Relaxed structures from a DFT study of cyclo[CCHCHCHCH] adsorbed on Si-terminated Mo3Si(110)

They can include metastable forms and reference structures, such as a clean host or a free molecule. Learned potentials proposed many of the starting structures, and made any amorphous part.

A slab (C5H4Mo48Si24), relaxed in rev-vdW-DF2 with the first 32 atoms held:
81
Lattice="11.9807 0 0 -3.9936 11.2955 0 0 0 22.5" pbc="T T F"
Si 5.99 0 6
Si 9.984 1.412 6
Si 1.997 2.824 6
Si 5.99 4.236 6
Si -1.997 5.648 6
Si 1.997 7.06 6
Si 5.99 8.472 6
Si -1.997 9.884 6
Mo 0.499 0.706 6.865
Mo 3.494 0.706 6.865
Mo -0.499 3.53 6.865
Mo 8.486 3.53 6.865
Mo 4.493 6.354 6.865
Mo 7.488 6.354 6.865
Mo 0.499 9.178 6.865
Mo 3.494 9.178 6.865
Mo 7.987 0.706 7.729
Mo 5.99 2.118 7.729
Mo 3.994 3.53 7.729
Mo 1.997 4.942 7.729
Mo 0 6.354 7.729
Mo -1.997 7.766 7.729
Mo 7.987 9.178 7.729
Mo 5.99 10.589 7.729
Mo 1.498 2.118 8.594
Mo 10.483 2.118 8.594
Mo 6.489 4.942 8.594
Mo 9.485 4.942 8.594
Mo 2.496 7.766 8.594
Mo 5.491 7.766 8.594
Mo -1.498 10.589 8.594
Mo 1.498 10.589 8.594
Si 0.012 0.017 9.444
Si 3.997 1.413 9.432
Si 7.984 2.838 9.448
Si -0.008 4.221 9.439
Si 4.014 5.657 9.437
Si 7.983 7.051 9.432
Si 0.005 8.486 9.43
Si 3.985 9.877 9.435
Mo 9.413 0.637 10.312
Mo 6.535 0.798 10.32
Mo 2.569 3.595 10.31
Mo 1.433 6.266 10.31
Mo -1.44 6.44 10.318
Mo -2.554 9.099 10.319
Mo 6.555 9.263 10.314
Mo 5.438 3.434 10.375
Mo 1.988 9.165 11.141
Mo 2.009 0.72 11.174
Mo -0.002 2.12 11.155
Mo 9.983 3.535 11.17
Mo 7.997 4.957 11.152
Mo 6.004 6.395 11.153
Mo 3.993 7.774 11.152
Mo 0.004 10.599 11.156
Mo 0.456 4.889 12.11
Mo 3.523 5.036 12.055
Mo 8.445 7.713 12.113
Mo -0.456 7.838 12.098
Mo 4.441 10.519 12.088
Mo 7.533 10.659 12.105
Mo 4.44 1.935 12.22
Mo 7.549 2.218 12.152
Si 9.937 1.341 12.683
Si 2.032 2.91 12.679
Si 5.967 4.354 12.71
Si -1.954 5.718 12.691
Si 1.943 7.005 12.68
Si 6.039 8.56 12.69
Si -2.04 9.827 12.687
Si 2.073 11.286 12.677
C 6.119 3.093 14.066
C 4.966 2.277 14.471
C 7.291 2.485 14.614
H 8.265 2.972 14.681
H 4.029 2.758 14.759
C 5.509 1.194 15.271
C 6.883 1.337 15.371
H 4.908 0.429 15.763
H 7.56 0.668 15.9

A slab (C5H4Mo48Si24), relaxed in rev-vdW-DF2 with the first 32 atoms held:
81
Lattice="11.9807 0 0 -3.9936 11.2955 0 0 0 22.5" pbc="T T F"
Si 5.99 0 6
Si 9.984 1.412 6
Si 1.997 2.824 6
Si 5.99 4.236 6
Si -1.997 5.648 6
Si 1.997 7.06 6
Si 5.99 8.472 6
Si -1.997 9.884 6
Mo 0.499 0.706 6.865
Mo 3.494 0.706 6.865
Mo -0.499 3.53 6.865
Mo 8.486 3.53 6.865
Mo 4.493 6.354 6.865
Mo 7.488 6.354 6.865
Mo 0.499 9.178 6.865
Mo 3.494 9.178 6.865
Mo 7.987 0.706 7.729
Mo 5.99 2.118 7.729
Mo 3.994 3.53 7.729
Mo 1.997 4.942 7.729
Mo 0 6.354 7.729
Mo -1.997 7.766 7.729
Mo 7.987 9.178 7.729
Mo 5.99 10.589 7.729
Mo 1.498 2.118 8.594
Mo 10.483 2.118 8.594
Mo 6.489 4.942 8.594
Mo 9.485 4.942 8.594
Mo 2.496 7.766 8.594
Mo 5.491 7.766 8.594
Mo -1.498 10.589 8.594
Mo 1.498 10.589 8.594
Si 0.005 0.006 9.423
Si 3.988 1.401 9.449
Si 7.998 2.846 9.43
Si 0.008 4.216 9.446
Si 3.999 5.642 9.434
Si 7.977 7.05 9.416
Si 0.01 8.487 9.431
Si 3.976 9.88 9.441
Mo 9.43 0.622 10.31
Mo 6.505 0.829 10.313
Mo 5.416 3.415 10.312
Mo 1.445 6.27 10.304
Mo -1.434 6.446 10.309
Mo -2.562 9.086 10.309
Mo 6.547 9.266 10.317
Mo 2.61 3.549 10.389
Mo 1.987 0.672 11.137
Mo -0.022 2.094 11.15
Mo 8.009 4.969 11.144
Mo 6.007 6.374 11.144
Mo 9.999 3.543 11.154
Mo 3.991 7.779 11.156
Mo 1.994 9.178 11.166
Mo -0.014 10.596 11.158
Mo 7.56 2.22 12.049
Mo 3.606 5.063 12.033
Mo 0.451 4.897 12.092
Mo 8.429 7.688 12.083
Mo -0.452 7.829 12.108
Mo 4.44 10.529 12.104
Mo 7.527 10.65 12.116
Si 6 4.191 12.614
Si 6.073 0.078 12.66
Si 9.932 1.344 12.685
Si -1.943 5.726 12.685
Si 1.952 6.99 12.684
Si 6.035 8.548 12.69
Si -2.058 9.79 12.667
Mo 4.484 2.095 12.826
Si 1.809 2.871 12.758
H 2.691 0.131 14.336
C 2.771 2.376 14.284
C 3.258 1.04 14.509
C 3.825 3.26 14.715
H 3.756 4.346 14.763
C 4.59 1.103 14.995
C 4.955 2.479 15.1
H 5.197 0.26 15.318
H 5.904 2.857 15.472
